Relaxed structures: P-62m TaN(10-10) on P-6m2 WC(11-20)

1 cell of TaN(10-10) on 1 of WC(11-20), with [0001] along [0001]; the film is strained by −2.5% and −3.1% in the plane and +2.2% along its normal. The learned potential PET-MAD placed the film on the substrate, for up to three pairs of terminations. DFT then relaxed up to 6 Å on each side of the interface, with the rest of the substrate held and the rest of the film rigid, and the same atoms of each slab alone.

The interface (8 C, 9 N, 9 Ta and 8 W atoms), relaxed in r2SCAN+rVV10:
34
Lattice="2.8329 0 0 0 5.0315 0 0 0 38.4" pbc="T T F"
C 1.417 0.961 7.204
W 0 2.423 7.171
W 0.001 0.006 8.468
C 1.415 3.365 8.5
C 1.415 0.836 9.969
W 0 2.526 9.969
W 0.001 0 11.414
C 1.414 3.351 11.418
C 1.416 0.841 12.863
W 2.832 2.515 12.871
W 0 0.002 14.313
C 1.416 3.359 14.318
C 1.416 0.839 15.753
W 0 2.523 15.769
W 0 0.008 17.201
C 1.417 3.371 17.235
N 1.417 0.906 18.479
Ta 0 2.465 18.714
N 1.417 3 20.246
Ta 1.417 5.004 20.25
Ta 0 2.487 21.758
N 1.417 0.941 22.049
N 1.417 3.456 23.026
Ta 0 5 23.312
N 1.416 0.494 24.826
Ta 1.418 2.49 24.825
Ta 0 4.99 26.357
N 1.416 3.435 26.622
N 1.417 0.914 27.646
Ta 0 2.471 27.878
N 1.416 3 29.405
Ta 1.417 5.004 29.473
Ta 0 2.289 30.816
N 1.418 0.963 31.196

The strained slab of P-62m TaN(10-10) alone (9 N and 9 Ta atoms), relaxed in r2SCAN+rVV10:
18
Lattice="2.8329 0 0 0 5.0315 0 0 0 25.92" pbc="T T F"
N 1.418 1.096 6.548
Ta 0.001 2.36 6.992
Ta 1.418 0 8.284
N 1.418 3.035 8.441
Ta 0.001 2.481 9.921
N 1.418 0.907 10.139
N 1.418 3.452 11.176
Ta 0.001 4.994 11.435
N 1.417 0.488 12.962
Ta 1.419 2.484 12.96
Ta 0.001 4.984 14.493
N 1.417 3.429 14.757
N 1.418 0.907 15.781
Ta 0.001 2.465 16.013
N 1.417 2.993 17.54
Ta 1.419 4.998 17.609
Ta 0.001 2.283 18.951
N 1.419 0.956 19.332

The interface (8 C, 9 N, 9 Ta and 8 W atoms), relaxed in r2SCAN+rVV10:
34
Lattice="2.8329 0 0 0 5.0315 0 0 0 38.4" pbc="T T F"
C 1.417 0.961 7.324
W 0 2.423 7.291
W 0.001 0.006 8.588
C 1.415 3.365 8.62
C 1.415 0.836 10.089
W 0 2.526 10.089
W 0.001 0 11.534
C 1.414 3.351 11.538
C 1.416 0.84 12.985
W 2.832 2.514 12.987
W 0 0.001 14.439
C 1.416 3.357 14.436
C 1.417 0.839 15.889
W 0 2.519 15.883
C 1.417 3.366 17.319
W 0 5.029 17.337
N 1.417 0.83 18.834
Ta 0 2.524 18.799
N 1.417 3.449 20.085
Ta 0 4.982 20.314
N 1.417 0.499 21.83
Ta 1.417 2.507 21.856
Ta 0 5.024 23.352
N 1.417 3.479 23.651
N 1.417 0.953 24.623
Ta 0 2.511 24.912
Ta 1.418 0.005 26.425
N 1.417 3.039 26.438
Ta 0.001 2.492 27.956
N 1.417 0.931 28.216
N 1.418 3.428 29.297
Ta 0.002 0.016 29.541
N 1.416 0.625 30.934
Ta 1.425 2.506 31.072

The strained slab of P-62m TaN(10-10) alone (9 N and 9 Ta atoms), relaxed in r2SCAN+rVV10:
18
Lattice="2.8329 0 0 0 5.0315 0 0 0 25.6" pbc="T T F"
Ta 0.003 2.375 6.696
N 1.42 0.911 6.859
N 1.42 3.474 7.771
Ta 0.003 4.995 8.141
N 1.42 0.506 9.648
Ta 1.42 2.514 9.612
Ta 0.003 5.006 11.165
N 1.42 3.458 11.425
N 1.419 0.942 12.416
Ta 0.003 2.5 12.704
N 1.419 3.028 14.231
Ta 1.421 5.025 14.218
Ta 0.004 2.481 15.749
N 1.42 0.92 16.009
N 1.421 3.417 17.09
Ta 0.005 0.005 17.334
N 1.419 0.614 18.727
Ta 1.428 2.495 18.865

The interface (8 C, 9 N, 9 Ta and 8 W atoms), relaxed in r2SCAN+rVV10:
34
Lattice="2.8329 0 0 0 5.0315 0 0 0 38.4" pbc="T T F"
W 0 2.423 7.347
C 1.417 0.961 7.38
W 0.001 0.006 8.644
C 1.415 3.365 8.675
C 1.415 0.836 10.145
W 0 2.526 10.145
W 0.001 0 11.589
C 1.414 3.351 11.594
C 1.416 0.842 13.04
W 2.832 2.515 13.04
W 2.833 0.005 14.496
C 1.416 3.358 14.482
W 2.832 2.533 15.931
C 1.416 0.847 15.962
C 1.416 3.473 17.192
W 2.832 4.994 17.413
N 1.416 0.524 18.93
Ta 1.416 2.521 18.976
Ta 2.832 0.024 20.459
N 1.416 3.521 20.766
N 1.416 0.995 21.73
Ta 2.832 2.539 22.011
Ta 1.416 0.035 23.531
N 1.416 3.056 23.534
Ta 2.832 2.538 25.049
N 1.415 0.979 25.338
N 1.416 3.495 26.312
Ta 2.832 0.013 26.606
N 1.415 0.524 28.147
Ta 1.417 2.539 28.105
Ta 0.002 4.975 29.659
N 1.416 3.41 29.997
N 1.418 0.836 30.987
Ta 2.831 2.297 31.018

The strained slab of P-62m TaN(10-10) alone (9 N and 9 Ta atoms), relaxed in r2SCAN+rVV10:
18
Lattice="2.8329 0 0 0 5.0315 0 0 0 25.6" pbc="T T F"
Ta 1.412 2.505 6.793
N 1.412 0.586 6.87
Ta 2.829 0.051 8.262
N 1.412 3.479 8.553
N 1.412 0.985 9.603
Ta 2.829 2.53 9.854
Ta 1.412 0.028 11.385
N 1.412 3.05 11.38
Ta 2.829 2.537 12.897
N 1.412 0.978 13.186
N 1.412 3.494 14.16
Ta 2.829 0.012 14.454
N 1.412 0.523 15.995
Ta 1.413 2.538 15.953
Ta 2.831 4.973 17.507
N 1.413 3.409 17.845
N 1.415 0.835 18.835
Ta 2.827 2.296 18.866
